Relaxed crystal structures

KSr2SbI2 (P-3m1), relaxed in r2SCAN:
{"group": "P-3m1", "cell": {"a": 4.882, "c": 12.055}, "sites": [["Sb", "1a", 0, 0, 0], ["Sr", "2d", "1/3", "2/3", 0.1368], ["I", "2d", "1/3", "2/3", 0.6748], ["K", "1b", 0, 0, 0.5]]}

RbSr4Sb2I3 (R-3m), relaxed in r2SCAN:
{"group": "R-3m", "cell": {"a": 4.888, "c": 60.802}, "sites": [["Rb", "3a", 0, 0, 0], ["I", "6c", 0, 0, 0.2955], ["Sr", "6c", 0, 0, 0.4084], ["Sb", "6c", 0, 0, 0.1022], ["Sr", "6c", 0, 0, 0.2041], ["I", "3b", 0, 0, 0.5]]}

KSr2SbI2 (P-3m1), relaxed in r2SCAN:
{"group": "P-3m1", "cell": {"a": 4.884, "c": 24.104}, "sites": [["I", "1a", 0, 0, 0], ["Sr", "2d", "1/3", "2/3", 0.0943], ["Sb", "2d", "1/3", "2/3", 0.8373], ["Sr", "2c", 0, 0, 0.2311], ["I", "2d", "1/3", "2/3", 0.3253], ["K", "2d", "1/3", "2/3", 0.5873], ["I", "1b", 0, 0, 0.5]]}
